Relaxed structures from a DFT study of Al in place of Hf at the 180° domain wall on (110) in polar orthorhombic (Pca21) HfO2

They can include metastable forms and reference structures, such as a clean host or a free molecule. Learned potentials proposed many of the starting structures, and made any amorphous part.

The defect with the wall at one place (AlHf71O144, charge -1), relaxed in r2SCAN+rVV10:
216
Lattice="10.0866 0 0 5.0433 7.2485 0 -0.0003 -2.2164 32.4521" pbc="T T T"
O 2.185 2.006 0.073
O 7.23 2.005 0.072
Hf 7.616 3.919 0.71
Hf 12.66 3.919 0.711
Hf 2.368 0.138 0.832
Hf 7.412 0.138 0.832
O 4.529 2.906 1.03
O 9.572 2.907 1.031
O 6.258 5.591 1.016
O 11.302 5.591 1.018
O 8.777 5.638 1.118
O 13.821 5.638 1.117
O 3.698 0.577 2.447
O 8.742 0.577 2.447
O 6.941 3.278 2.522
O 11.984 3.278 2.522
O 1.183 0.599 2.628
O 6.226 0.599 2.628
Hf 4.987 6.063 2.74
Hf 10.03 6.063 2.741
Hf 5.014 2.302 2.891
Hf 10.057 2.302 2.891
O 4.382 4.237 3.419
O 9.425 4.237 3.42
O 6.879 5.733 3.768
O 11.922 5.733 3.768
Hf 2.484 0.442 4.314
Hf 7.527 0.442 4.314
Hf 7.541 3.936 4.437
Hf 12.585 3.935 4.437
O 3.752 2.104 4.622
O 8.795 2.104 4.622
O 6.275 2.22 4.699
O 11.318 2.219 4.699
O 9.367 6.65 4.654
O 14.41 6.65 4.654
O 1.802 -0.141 6.148
O 6.845 -0.141 6.148
O 3.754 4.29 6.103
O 8.797 4.29 6.103
O 6.274 4.405 6.181
O 11.317 4.405 6.181
Hf 5.02 2.573 6.368
Hf 10.063 2.572 6.368
Hf 5.005 6.066 6.491
Hf 10.048 6.066 6.493
O 4.356 0.775 7.034
O 9.4 0.775 7.033
O 6.903 2.271 7.383
O 11.947 2.272 7.382
Hf 7.536 4.207 7.914
Hf 12.579 4.207 7.913
Hf 2.465 0.445 8.066
Hf 7.508 0.445 8.066
O 8.747 5.91 8.175
O 13.79 5.91 8.174
O 4.419 3.23 8.28
O 9.462 3.23 8.28
O 6.219 5.931 8.355
O 11.262 5.932 8.356
O 1.212 0.871 9.684
O 6.254 0.871 9.686
O 3.735 0.918 9.787
O 8.778 0.918 9.785
O 7.049 3.602 9.772
O 12.092 3.604 9.77
Hf 9.933 6.372 9.977
Hf 14.976 6.372 9.972
Hf 5.094 2.589 10.094
Hf 10.137 2.588 10.094
O 4.706 4.503 10.728
O 9.748 4.502 10.728
O 7.881 6.094 10.87
O 12.925 6.095 10.871
Hf 2.45 0.755 11.537
Hf 7.491 0.755 11.538
Hf 12.741 4.227 11.65
Hf 7.697 4.228 11.651
O 0.494 -0.252 11.831
O 5.538 -0.251 11.839
O 3.805 2.432 11.819
O 8.847 2.431 11.819
O 6.329 2.478 11.917
O 11.374 2.48 11.911
O 6.364 4.666 13.24
O 11.408 4.669 13.238
O 3.137 0.111 13.326
O 8.17 0.123 13.333
O 8.884 4.687 13.43
O 13.927 4.689 13.431
Hf 5.08 2.901 13.562
Hf 10.126 2.898 13.557
Hf 5.061 -0.86 13.722
Hf 10.099 -0.854 13.708
O 5.698 1.076 14.223
O 10.752 1.073 14.199
O 3.199 2.563 14.561
O 8.252 2.561 14.582
Hf 7.592 4.536 15.125
Hf 12.628 4.534 15.123
Hf 2.54 0.772 15.262
Hf 7.561 0.776 15.277
O 6.328 -1.053 15.43
O 10.799 3.482 15.442
O 6.324 6.188 15.414
O 3.813 -0.928 15.517
O 8.847 -0.917 15.502
O 5.766 3.471 15.453
O 11.34 1.113 16.879
O 8.271 3.969 16.929
O 13.344 3.963 16.909
O 6.293 1.103 16.954
O 8.808 1.239 17.041
O 3.788 1.258 17.018
Hf 10.097 -0.591 17.186
Hf 5.055 -0.601 17.255
Hf 5.071 2.923 17.309
Hf 10.091 2.894 17.284
O 10.794 4.835 17.788
O 5.759 4.861 17.806
O 3.196 -0.882 18.192
O 8.252 -0.892 18.221
Hf 2.542 1.065 18.74
Hf 7.528 1.026 18.787
O 11.362 2.693 18.94
Hf 12.635 4.547 18.865
Hf 7.625 4.577 18.882
O 6.335 2.746 19.017
O 10.797 0.001 19.083
O 3.815 2.863 19.122
O 8.852 2.877 19.116
O 5.71 -0.073 19.215
O 3.242 0.526 20.544
O 11.503 4.685 20.518
O 6.396 4.934 20.528
O 8.331 0.535 20.553
O 13.95 5.056 20.629
O 8.998 5.157 20.637
Hf 5.092 3.218 20.798
Hf 10.122 3.22 20.762
Hf 10.14 -0.533 20.923
Al 4.888 -0.335 20.917
O 5.703 1.382 21.382
O 10.835 1.419 21.402
O 8.257 2.933 21.806
O 3.3 2.915 21.877
Hf 7.673 4.902 22.304
Hf 12.594 4.888 22.3
Hf 7.535 1.098 22.418
O 6.273 -0.724 22.482
Hf 2.557 1.142 22.465
O 1.292 -0.726 22.639
O 8.829 -0.587 22.736
O 3.819 -0.54 22.688
O 5.814 3.8 22.7
O 10.802 3.773 22.718
O 6.328 1.42 24.124
O 11.377 1.446 24.147
O 8.841 1.579 24.235
O 8.302 4.327 24.16
O 13.32 4.305 24.16
Hf 5.068 -0.268 24.33
O 3.812 1.572 24.26
Hf 10.105 -0.251 24.376
Hf 10.108 3.238 24.512
Hf 5.056 3.258 24.481
O 5.737 5.199 25.04
O 10.813 5.203 25.012
O 3.232 -0.558 25.444
O 8.279 -0.553 25.463
Hf 7.579 1.38 25.943
Hf 2.552 1.382 25.953
Hf 7.582 4.889 26.063
Hf 12.633 4.884 26.062
O 6.313 3.055 26.215
O 11.361 3.056 26.243
O 5.752 0.331 26.314
O 10.8 0.335 26.325
O 3.792 3.166 26.35
O 8.831 3.169 26.349
O 6.326 5.221 27.75
O 11.369 5.222 27.748
O 3.803 -1.899 27.831
O 8.848 -1.9 27.836
O 3.23 0.806 27.806
O 8.273 0.813 27.803
Hf 5.054 3.517 27.99
Hf 10.096 3.517 27.996
Hf 5.07 -0.236 28.117
Hf 10.107 -0.236 28.127
O 5.725 1.729 28.676
O 10.764 1.728 28.686
O 8.221 3.221 29.043
O 13.266 3.218 29.042
Hf 7.58 5.153 29.547
Hf 12.622 5.152 29.547
Hf 2.561 1.391 29.698
Hf 7.604 1.392 29.695
O 1.317 -0.394 29.823
O 6.361 -0.393 29.82
O 5.654 4.175 29.928
O 10.697 4.176 29.929
O 3.844 -0.375 30.013
O 8.886 -0.373 30.013
O 3.81 1.814 31.339
O 8.853 1.814 31.339
O 6.327 1.861 31.433
O 11.371 1.861 31.436
O 8.06 4.545 31.422
O 13.103 4.544 31.421
Hf 5.177 0.064 31.604
Hf 10.219 0.065 31.606
Hf 4.971 3.536 31.722
Hf 10.015 3.536 31.724
O 0.316 -1.802 32.384
O 5.361 -1.802 32.384

The defect with the wall at one place (AlHf71O144, charge -1), relaxed in r2SCAN+rVV10:
216
Lattice="10.0866 0 0 5.0433 7.2485 0 -0.0003 -2.2164 32.4521" pbc="T T T"
O 2.252 1.996 0.068
O 7.295 1.996 0.07
Hf 7.685 3.905 0.736
Hf 12.727 3.905 0.735
Hf 2.436 0.129 0.849
Hf 7.479 0.129 0.848
O 4.596 2.899 1.029
O 9.639 2.899 1.037
O 6.33 5.581 1.018
O 11.371 5.582 1.017
O 8.847 5.627 1.116
O 13.889 5.629 1.109
O 3.77 0.568 2.438
O 8.812 0.57 2.436
O 7.007 3.273 2.532
O 12.04 3.261 2.525
O 1.249 0.588 2.628
O 6.293 0.591 2.63
Hf 5.05 6.048 2.756
Hf 10.096 6.051 2.76
Hf 5.077 2.296 2.907
Hf 10.116 2.29 2.921
O 4.425 4.223 3.398
O 9.479 4.226 3.422
O 6.924 5.71 3.78
O 11.977 5.714 3.76
Hf 2.541 0.437 4.324
Hf 7.592 0.436 4.322
Hf 7.615 3.926 4.476
Hf 12.636 3.922 4.46
O 3.809 2.09 4.613
O 8.848 2.097 4.629
O 14.464 6.633 4.64
O 6.329 2.233 4.701
O 11.363 2.222 4.715
O 9.411 6.621 4.652
O 1.863 -0.13 6.127
O 6.876 -0.136 6.107
O 3.836 4.263 6.078
O 8.883 4.253 6.153
O 6.368 4.389 6.239
O 11.388 4.408 6.217
Hf 5.08 2.559 6.385
Hf 10.121 2.549 6.454
Hf 5.085 6.044 6.482
Hf 10.106 6.073 6.508
O 9.426 0.737 6.987
O 4.375 0.763 7.005
O 6.925 2.258 7.419
O 11.981 2.268 7.39
Hf 12.635 4.215 7.939
Hf 7.647 4.176 7.986
Hf 7.584 0.449 8.065
Hf 2.508 0.478 8.081
O 13.902 5.843 8.139
O 8.842 5.896 8.216
O 4.38 3.151 8.282
O 6.325 6.026 8.315
O 11.362 6.013 8.321
O 9.467 3.078 8.413
O 8.716 0.587 9.717
O 3.737 0.836 9.726
O 11.934 3.676 9.742
O 6.27 0.957 9.827
O 11.223 1.057 9.834
O 6.845 3.684 9.752
Hf 5.054 6.37 9.961
Hf 10.084 6.368 9.997
Hf 5.036 2.617 10.122
Al 10.29 2.817 10.116
O 9.474 4.532 10.582
O 4.341 4.569 10.601
O 6.92 6.083 11.004
O 11.877 6.065 11.075
Hf 2.459 0.802 11.503
Hf 7.625 0.789 11.499
Hf 7.64 4.248 11.617
O 8.901 2.426 11.683
Hf 12.619 4.292 11.663
O 3.796 2.424 11.838
O 4.319 -0.298 11.899
O 9.419 -0.325 11.916
O 6.346 2.563 11.935
O 11.356 2.609 11.884
O 8.848 4.571 13.323
O 13.885 4.596 13.345
O 1.83 0.229 13.358
O 6.899 0.206 13.358
O 6.335 4.728 13.433
Hf 10.107 2.882 13.528
O 11.363 4.722 13.458
Hf 5.071 2.899 13.575
Hf 10.111 -0.86 13.711
Hf 5.077 -0.841 13.68
O 4.396 1.1 14.239
O 9.406 1.104 14.211
O 11.944 2.592 14.641
O 6.897 2.596 14.661
Hf 7.597 4.53 15.141
Hf 12.624 4.532 15.151
Hf 2.551 0.79 15.261
Hf 7.586 0.785 15.26
O 3.819 -1.044 15.414
O 8.858 -1.043 15.441
O 1.301 -0.93 15.547
O 6.34 -0.933 15.548
O 4.376 3.485 15.523
O 9.424 3.481 15.511
O 3.806 1.122 16.948
O 8.851 1.123 16.946
O 6.328 1.249 17.034
O 11.372 1.251 17.028
O 6.903 3.962 17
O 11.946 3.955 17.004
Hf 5.079 -0.581 17.188
Hf 10.123 -0.581 17.194
Hf 5.069 2.914 17.325
Hf 10.106 2.913 17.314
O 4.412 4.878 17.884
O 9.451 4.879 17.874
O 1.911 -0.878 18.241
O 6.953 -0.881 18.24
Hf 2.553 1.054 18.745
Hf 7.598 1.053 18.745
Hf 7.572 4.542 18.893
Hf 12.615 4.541 18.896
O 3.772 2.755 19.022
O 8.815 2.757 19.018
O 4.479 0.076 19.126
O 9.522 0.077 19.127
O 6.29 2.776 19.211
O 11.332 2.775 19.211
O 6.323 4.964 20.536
O 11.366 4.963 20.537
O 2.072 0.446 20.62
O 7.116 0.445 20.619
O 8.849 5.011 20.631
O 13.892 5.011 20.634
Hf 4.957 3.215 20.804
Hf 9.999 3.214 20.801
Hf 5.161 -0.563 20.92
Hf 10.205 -0.563 20.922
O 4.773 1.348 21.582
O 9.815 1.348 21.582
O 7.946 2.939 21.722
O 12.991 2.939 21.723
Hf 7.56 4.852 22.36
Hf 12.603 4.852 22.361
Hf 2.721 1.071 22.482
Hf 7.764 1.071 22.482
O 3.875 -0.725 22.666
O 8.918 -0.724 22.668
O 5.605 3.841 22.681
O 10.647 3.84 22.68
O 1.356 -0.678 22.768
O 6.399 -0.677 22.767
O 6.435 1.511 24.097
O 11.478 1.51 24.097
O 8.235 4.211 24.172
O 13.278 4.211 24.172
O 3.907 1.532 24.278
O 8.95 1.532 24.278
Hf 5.146 -0.252 24.39
Hf 10.189 -0.252 24.391
Hf 5.119 3.235 24.541
Hf 10.162 3.235 24.541
O 5.751 5.17 25.07
O 10.794 5.17 25.069
O 3.254 -0.582 25.418
O 8.297 -0.582 25.418
Hf 2.606 1.375 25.964
Hf 7.65 1.375 25.964
Hf 7.635 4.869 26.087
Hf 12.678 4.869 26.087
O 5.809 0.335 26.304
O 10.852 0.335 26.305
O 6.381 3.037 26.272
O 11.424 3.037 26.272
O 3.858 3.153 26.349
O 8.901 3.153 26.349
O 3.288 0.792 27.799
O 8.331 0.792 27.799
O 6.379 5.223 27.753
O 11.422 5.223 27.753
O 8.902 5.338 27.831
O 13.945 5.339 27.831
Hf 5.113 3.506 28.018
Hf 10.156 3.506 28.018
Hf 5.128 -0.249 28.142
Hf 10.171 -0.249 28.143
O 5.777 1.708 28.684
O 10.82 1.709 28.684
O 8.273 3.205 29.033
O 13.316 3.205 29.032
Hf 7.641 5.14 29.564
Hf 12.684 5.14 29.564
Hf 2.624 1.378 29.716
Hf 7.669 1.379 29.716
O 1.386 -0.405 29.825
O 6.43 -0.405 29.824
O 5.713 4.164 29.93
O 10.757 4.164 29.931
O 3.914 -0.384 30.005
O 8.958 -0.383 30.006
O 3.878 1.805 31.334
O 8.922 1.804 31.337
O 6.398 1.851 31.436
O 11.441 1.851 31.437
O 8.127 4.535 31.422
O 13.17 4.537 31.421
Hf 5.244 0.057 31.622
Hf 10.286 0.057 31.628
Hf 5.039 3.522 31.744
Hf 10.082 3.523 31.745
O 0.384 -1.813 32.378
O 5.427 -1.812 32.378

The defect with the wall at one place (AlHf71O144, charge -1), relaxed in r2SCAN+rVV10:
216
Lattice="10.0866 0 0 5.0433 7.2485 0 -0.0003 -2.2164 32.4521" pbc="T T T"
O 2.187 2 0.074
O 7.23 2 0.075
Hf 7.618 3.913 0.721
Hf 12.662 3.913 0.721
Hf 2.37 0.133 0.841
Hf 7.413 0.133 0.842
O 4.53 2.902 1.035
O 9.573 2.901 1.034
O 6.261 5.586 1.02
O 11.304 5.586 1.021
O 8.78 5.633 1.12
O 13.823 5.633 1.12
O 3.7 0.572 2.45
O 8.744 0.572 2.45
O 6.941 3.273 2.526
O 11.984 3.273 2.525
O 1.185 0.593 2.631
O 6.228 0.593 2.631
Hf 4.988 6.057 2.751
Hf 10.032 6.057 2.75
Hf 5.014 2.295 2.901
Hf 10.057 2.296 2.9
O 4.381 4.23 3.42
O 9.424 4.23 3.42
O 6.879 5.726 3.77
O 11.923 5.726 3.77
Hf 2.484 0.436 4.322
Hf 7.527 0.436 4.323
Hf 7.54 3.929 4.448
Hf 12.584 3.929 4.448
O 3.751 2.099 4.626
O 8.794 2.099 4.625
O 6.273 2.214 4.702
O 11.316 2.214 4.701
O 9.368 6.644 4.657
O 14.411 6.644 4.657
O 3.756 4.283 6.107
O 8.798 4.284 6.106
O 1.8 -0.146 6.151
O 6.844 -0.147 6.151
O 6.276 4.4 6.185
O 11.319 4.4 6.184
Hf 5.021 2.566 6.382
Hf 10.063 2.567 6.378
Hf 5.005 6.059 6.501
Hf 10.047 6.059 6.5
O 4.355 0.768 7.034
O 9.399 0.769 7.035
O 6.907 2.265 7.382
O 11.949 2.266 7.382
Hf 7.534 4.199 7.926
Hf 12.58 4.2 7.924
Hf 2.462 0.44 8.073
Hf 7.506 0.439 8.074
O 8.743 5.904 8.176
O 13.788 5.906 8.177
O 4.421 3.224 8.289
O 9.464 3.228 8.282
O 6.216 5.926 8.358
O 11.259 5.926 8.357
O 1.206 0.869 9.683
O 6.25 0.869 9.684
O 3.733 0.913 9.786
O 8.775 0.918 9.79
O 7.053 3.591 9.78
O 12.09 3.6 9.776
Hf 9.927 6.363 9.978
Hf 14.974 6.369 9.982
Hf 5.094 2.584 10.118
Hf 10.132 2.588 10.105
O 4.718 4.503 10.732
O 9.738 4.499 10.732
O 7.876 6.087 10.876
O 12.929 6.089 10.867
Hf 2.45 0.758 11.535
Hf 7.485 0.755 11.537
Hf 7.682 4.221 11.672
Hf 12.749 4.22 11.66
O 0.505 -0.261 11.838
O 5.538 -0.255 11.827
O 3.806 2.429 11.829
O 8.84 2.433 11.824
O 6.323 2.48 11.937
O 11.367 2.468 11.912
O 11.393 4.652 13.216
O 3.126 0.119 13.322
O 8.194 0.11 13.307
O 6.346 4.644 13.291
O 8.859 4.683 13.448
O 13.926 4.699 13.433
Hf 5.082 2.891 13.637
Hf 10.118 2.899 13.562
Hf 5.043 -0.877 13.695
Hf 10.105 -0.849 13.717
O 5.699 1.052 14.208
O 10.749 1.081 14.223
O 3.18 2.579 14.538
O 8.226 2.572 14.568
Hf 12.633 4.542 15.117
Hf 7.583 0.773 15.249
Hf 7.537 4.51 15.16
Hf 2.572 0.803 15.26
O 1.289 -1.035 15.429
O 10.8 3.483 15.444
O 11.359 6.158 15.358
O 3.802 -0.901 15.506
O 8.853 -0.916 15.514
O 5.712 3.416 15.574
O 6.452 0.928 16.905
O 11.437 1.166 16.912
O 8.328 4 16.924
O 13.323 3.99 16.918
O 8.905 1.28 17.006
O 3.951 1.382 17.014
Hf 5.081 -0.552 17.147
Hf 10.136 -0.559 17.183
Hf 10.142 2.94 17.298
Al 4.883 3.135 17.294
O 5.694 4.843 17.765
O 10.828 4.886 17.786
O 3.21 -0.844 18.186
O 8.336 -0.863 18.256
Hf 2.63 1.125 18.685
Hf 7.553 1.112 18.681
Hf 7.534 4.568 18.796
Hf 12.642 4.612 18.844
O 6.277 2.746 18.876
O 11.378 2.744 19.019
O 5.758 -0.003 19.099
O 10.855 0.022 19.081
O 3.819 2.931 19.066
O 8.833 2.886 19.11
O 3.258 0.549 20.542
O 8.278 0.528 20.542
O 6.328 4.895 20.5
O 11.377 4.917 20.523
O 8.843 5.049 20.617
O 13.9 5.043 20.641
Hf 5.072 3.204 20.708
Hf 10.107 3.22 20.754
Hf 5.064 -0.538 20.893
Hf 10.1 -0.519 20.863
O 5.772 1.423 21.396
O 10.786 1.421 21.421
O 3.24 2.909 21.827
O 8.286 2.913 21.845
Hf 7.58 4.853 22.321
Hf 12.639 4.854 22.331
Hf 2.54 1.115 22.447
Hf 7.59 1.11 22.445
O 1.273 -0.721 22.595
O 6.321 -0.721 22.621
O 3.792 -0.598 22.735
O 8.84 -0.601 22.736
O 5.758 3.796 22.687
O 10.805 3.8 22.698
O 6.332 1.443 24.139
O 11.377 1.442 24.14
O 3.807 1.567 24.243
O 8.852 1.565 24.248
O 8.274 4.295 24.166
O 13.318 4.288 24.169
Hf 5.065 -0.26 24.376
Hf 10.109 -0.26 24.371
Hf 5.069 3.24 24.495
Hf 10.107 3.241 24.505
O 5.749 5.191 25.026
O 10.789 5.19 25.035
O 3.229 -0.562 25.46
O 8.273 -0.565 25.459
Hf 2.545 1.378 25.955
Hf 7.587 1.377 25.955
Hf 7.585 4.878 26.075
Hf 12.629 4.877 26.078
O 11.361 3.049 26.239
O 6.319 3.051 26.235
O 5.752 0.33 26.323
O 10.796 0.33 26.323
O 3.796 3.158 26.348
O 8.839 3.16 26.348
O 3.229 0.804 27.808
O 8.273 0.804 27.807
O 6.323 5.217 27.751
O 11.367 5.217 27.753
O 8.845 5.342 27.837
O 13.889 5.342 27.837
Hf 5.053 3.51 28.002
Hf 10.096 3.511 28.004
Hf 5.065 -0.243 28.134
Hf 10.109 -0.242 28.132
O 5.722 1.721 28.684
O 10.764 1.721 28.685
O 8.219 3.213 29.041
O 13.262 3.213 29.041
Hf 7.578 5.145 29.556
Hf 12.622 5.146 29.557
Hf 2.561 1.385 29.706
Hf 7.605 1.385 29.706
O 1.319 -0.4 29.825
O 6.363 -0.4 29.826
O 5.653 4.17 29.932
O 10.696 4.17 29.932
O 3.845 -0.38 30.015
O 8.888 -0.38 30.015
O 3.812 1.809 31.341
O 8.855 1.809 31.341
O 6.33 1.856 31.439
O 11.373 1.856 31.439
O 8.061 4.539 31.425
O 13.104 4.539 31.425
Hf 5.178 0.06 31.615
Hf 10.221 0.06 31.614
Hf 4.973 3.53 31.733
Hf 10.016 3.53 31.733
O 0.318 -1.807 32.386
O 5.361 -1.807 32.386

The defect with the wall at one place (AlHf71O144, charge -1), relaxed in r2SCAN+rVV10:
216
Lattice="10.0866 0 0 5.0433 7.2485 0 -0.0003 -2.2164 32.4521" pbc="T T T"
O 2.19 2 0.075
O 7.233 2 0.075
Hf 7.62 3.913 0.721
Hf 12.664 3.913 0.721
Hf 2.372 0.133 0.84
Hf 7.415 0.133 0.84
O 4.533 2.903 1.035
O 9.576 2.903 1.034
O 6.263 5.586 1.02
O 11.306 5.586 1.02
O 8.781 5.632 1.119
O 13.824 5.632 1.119
O 3.704 0.573 2.444
O 8.747 0.573 2.444
O 6.942 3.272 2.527
O 11.985 3.272 2.527
O 1.186 0.593 2.632
O 6.229 0.593 2.632
Hf 4.988 6.057 2.748
Hf 10.032 6.057 2.748
Hf 5.015 2.297 2.899
Hf 10.058 2.297 2.898
O 4.377 4.23 3.421
O 9.42 4.23 3.421
O 6.872 5.722 3.773
O 11.916 5.722 3.772
Hf 2.485 0.437 4.319
Hf 7.528 0.437 4.319
Hf 12.584 3.931 4.449
Hf 7.54 3.932 4.451
O 3.749 2.1 4.623
O 8.792 2.1 4.622
O 9.363 6.638 4.649
O 6.27 2.224 4.707
O 11.313 2.223 4.706
O 14.407 6.638 4.651
O 1.8 -0.138 6.133
O 6.842 -0.136 6.131
O 3.751 4.282 6.114
O 8.793 4.283 6.115
O 6.273 4.392 6.218
O 11.317 4.392 6.213
Hf 5.009 2.565 6.379
Hf 10.052 2.566 6.376
Hf 5.006 6.064 6.497
Hf 10.048 6.063 6.497
O 4.329 0.757 7.001
O 9.372 0.759 7.002
O 6.856 2.258 7.421
O 11.899 2.258 7.416
Hf 12.572 4.2 7.947
Hf 7.526 4.2 7.955
Hf 2.484 0.451 8.072
Hf 7.526 0.45 8.072
O 8.788 5.875 8.213
O 13.831 5.878 8.211
O 4.323 3.154 8.296
O 9.368 3.158 8.294
O 6.265 5.986 8.315
O 11.308 5.985 8.307
O 3.748 0.794 9.717
O 8.791 0.802 9.717
O 1.227 0.92 9.803
O 6.268 0.922 9.805
O 6.837 3.63 9.784
O 11.873 3.629 9.772
Hf 5.014 6.338 10
Hf 10.061 6.328 9.997
Hf 5.002 2.579 10.136
Hf 10.039 2.579 10.13
O 4.341 4.544 10.641
O 9.376 4.542 10.654
O 6.878 6.032 11.025
O 11.946 6.036 10.989
Hf 2.491 0.725 11.544
Hf 7.525 0.722 11.548
Hf 7.488 4.207 11.716
Hf 12.55 4.204 11.686
O 3.697 2.426 11.797
O 8.732 2.43 11.798
O 4.413 -0.256 11.889
O 9.46 -0.242 11.899
O 11.253 2.443 11.978
O 6.209 2.456 11.993
O 11.277 4.635 13.275
O 2.015 0.126 13.4
O 7.044 0.115 13.387
O 6.235 4.624 13.356
O 8.751 4.689 13.425
O 13.818 4.703 13.387
Hf 9.914 2.896 13.598
Hf 0.056 -0.877 13.723
Hf 5.068 -0.904 13.718
Hf 4.884 2.893 13.66
O 4.697 1.004 14.327
O 9.758 1.032 14.338
O 2.851 2.628 14.476
O 7.865 2.617 14.5
Hf 12.522 4.554 15.103
Hf 7.448 4.509 15.204
Hf 7.71 0.74 15.277
Hf 2.69 0.768 15.277
O 8.856 -1.047 15.442
O 10.591 3.52 15.437
O 1.287 -0.981 15.543
O 3.795 -1.04 15.455
O 6.31 -1.025 15.49
O 5.474 3.448 15.553
O 6.489 1.038 16.878
O 11.48 1.219 16.872
O 8.226 3.903 16.948
O 13.143 3.94 16.917
O 8.96 1.236 17.035
O 3.965 1.369 17.018
Hf 10.155 -0.573 17.203
Hf 5.109 -0.519 17.158
Al 4.713 3.169 17.215
Hf 10.155 2.941 17.326
O 5.639 4.762 17.789
O 10.759 4.889 17.84
O 3.189 -0.85 18.147
O 8.308 -0.885 18.218
Hf 2.635 1.121 18.682
Hf 7.574 1.127 18.683
Hf 7.539 4.54 18.819
Hf 12.627 4.61 18.866
O 3.878 2.936 19.014
O 5.759 0.027 19.086
O 10.848 0.025 19.062
O 11.418 2.741 19.059
O 8.896 2.879 19.103
O 6.409 2.74 19.161
O 3.251 0.537 20.534
O 8.268 0.514 20.541
O 11.376 4.936 20.533
O 6.325 4.963 20.52
O 8.846 5.043 20.612
O 13.901 5.039 20.637
Hf 5.096 3.217 20.721
Hf 10.12 3.222 20.766
Hf 5.069 -0.529 20.897
Hf 10.109 -0.518 20.879
O 10.785 1.412 21.427
O 5.724 1.404 21.462
O 3.22 2.909 21.81
O 8.288 2.912 21.845
Hf 7.589 4.861 22.322
Hf 12.645 4.854 22.336
Hf 2.549 1.116 22.448
Hf 7.585 1.111 22.444
O 1.282 -0.715 22.621
O 6.329 -0.729 22.634
O 3.801 -0.604 22.73
O 8.849 -0.601 22.733
O 5.768 3.8 22.691
O 10.807 3.803 22.705
O 6.342 1.446 24.149
O 11.385 1.45 24.142
O 3.816 1.567 24.239
O 8.858 1.564 24.248
O 8.276 4.295 24.169
O 13.325 4.285 24.17
Hf 5.073 -0.259 24.376
Hf 10.116 -0.255 24.374
Hf 5.078 3.241 24.5
Hf 10.111 3.242 24.51
O 5.75 5.191 25.034
O 10.792 5.19 25.042
O 3.233 -0.56 25.457
O 8.276 -0.565 25.459
Hf 2.552 1.38 25.954
Hf 7.594 1.378 25.956
Hf 7.59 4.88 26.076
Hf 12.635 4.877 26.079
O 6.325 3.052 26.241
O 11.367 3.05 26.244
O 5.756 0.331 26.325
O 10.801 0.332 26.324
O 3.803 3.157 26.349
O 8.844 3.16 26.351
O 3.232 0.804 27.809
O 8.276 0.802 27.81
O 6.328 5.219 27.753
O 11.372 5.219 27.755
O 8.85 5.343 27.837
O 13.894 5.342 27.837
Hf 5.058 3.511 28.003
Hf 10.101 3.512 28.005
Hf 5.069 -0.242 28.134
Hf 10.113 -0.241 28.132
O 5.725 1.721 28.687
O 10.767 1.721 28.688
O 8.223 3.213 29.043
O 13.266 3.213 29.042
Hf 7.582 5.146 29.556
Hf 12.626 5.147 29.556
Hf 2.565 1.386 29.705
Hf 7.608 1.386 29.706
O 1.323 -0.399 29.827
O 6.366 -0.399 29.827
O 5.657 4.17 29.933
O 10.7 4.17 29.933
O 3.848 -0.38 30.016
O 8.892 -0.38 30.016
O 3.814 1.809 31.341
O 8.857 1.809 31.341
O 6.332 1.856 31.439
O 11.376 1.856 31.439
O 8.064 4.539 31.425
O 13.108 4.539 31.425
Hf 5.18 0.06 31.614
Hf 10.224 0.06 31.614
Hf 4.976 3.53 31.732
Hf 10.019 3.53 31.733
O 0.321 -1.807 32.386
O 5.364 -1.807 32.386
